Relaxed crystal structures

Be2GeO4 (P-1), relaxed in r2SCAN:
{"group": "P-1", "cell": {"a": 7.359, "b": 7.895, "c": 8.454, "alpha": 69.08, "beta": 89.95, "gamma": 117.83}, "sites": [["Ge", "2i", 0.1655, 0.7717, 0.8249], ["Ge", "2i", 0.2299, 0.4064, 0.6139], ["Ge", "2i", 0.612, 0.833, 0.8074], ["Be", "2i", 0.1769, 0.7723, 0.4916], ["Be", "2i", 0.1876, 0.7638, 0.1652], ["Be", "2i", 0.2386, 0.4248, 0.275], ["Be", "2i", 0.2243, 0.3954, 0.9488], ["Be", "2i", 0.5918, 0.8223, 0.4754], ["Be", "2i", 0.5795, 0.8153, 0.1461], ["O", "2i", 0.3329, 0.6589, 0.8605], ["O", "2i", 0.3353, 0.6679, 0.1927], ["O", "2i", 0.3362, 0.6787, 0.5285], ["O", "2i", 0.3364, 0.0423, 0.735], ["O", "2i", 0.9547, 0.2888, 0.6525], ["O", "2i", 0.7152, 0.6658, 0.8635], ["O", "2i", 0.0263, 0.6904, 0.0292], ["O", "2i", 0.299, 0.3261, 0.8152], ["O", "2i", 0.6729, 0.9745, 0.9346], ["O", "2i", 0.0242, 0.6972, 0.6743], ["O", "2i", 0.3102, 0.336, 0.4635], ["O", "2i", 0.6751, 0.972, 0.584]]}

Be2SiO4 (P-1), relaxed in r2SCAN:
{"group": "P-1", "cell": {"a": 7.199, "b": 7.724, "c": 8.253, "alpha": 69.03, "beta": 89.97, "gamma": 117.8}, "sites": [["Si", "2i", 0.1737, 0.7763, 0.8243], ["Si", "2i", 0.2265, 0.4066, 0.6136], ["Si", "2i", 0.6037, 0.8272, 0.8087], ["Be", "2i", 0.1776, 0.772, 0.4916], ["Be", "2i", 0.186, 0.767, 0.1642], ["Be", "2i", 0.2346, 0.42, 0.2765], ["Be", "2i", 0.2235, 0.3939, 0.9508], ["Be", "2i", 0.5935, 0.8204, 0.4753], ["Be", "2i", 0.5824, 0.8147, 0.1459], ["O", "2i", 0.3352, 0.6701, 0.8587], ["O", "2i", 0.3341, 0.6672, 0.1926], ["O", "2i", 0.3329, 0.6667, 0.5305], ["O", "2i", 0.3326, 0.0332, 0.7387], ["O", "2i", 0.9662, 0.298, 0.6492], ["O", "2i", 0.7001, 0.6667, 0.8626], ["O", "2i", 0.0328, 0.6999, 0.0148], ["O", "2i", 0.2941, 0.3303, 0.8048], ["O", "2i", 0.672, 0.9662, 0.9267], ["O", "2i", 0.0345, 0.7045, 0.6834], ["O", "2i", 0.2981, 0.3324, 0.4743], ["O", "2i", 0.6698, 0.965, 0.5959]]}
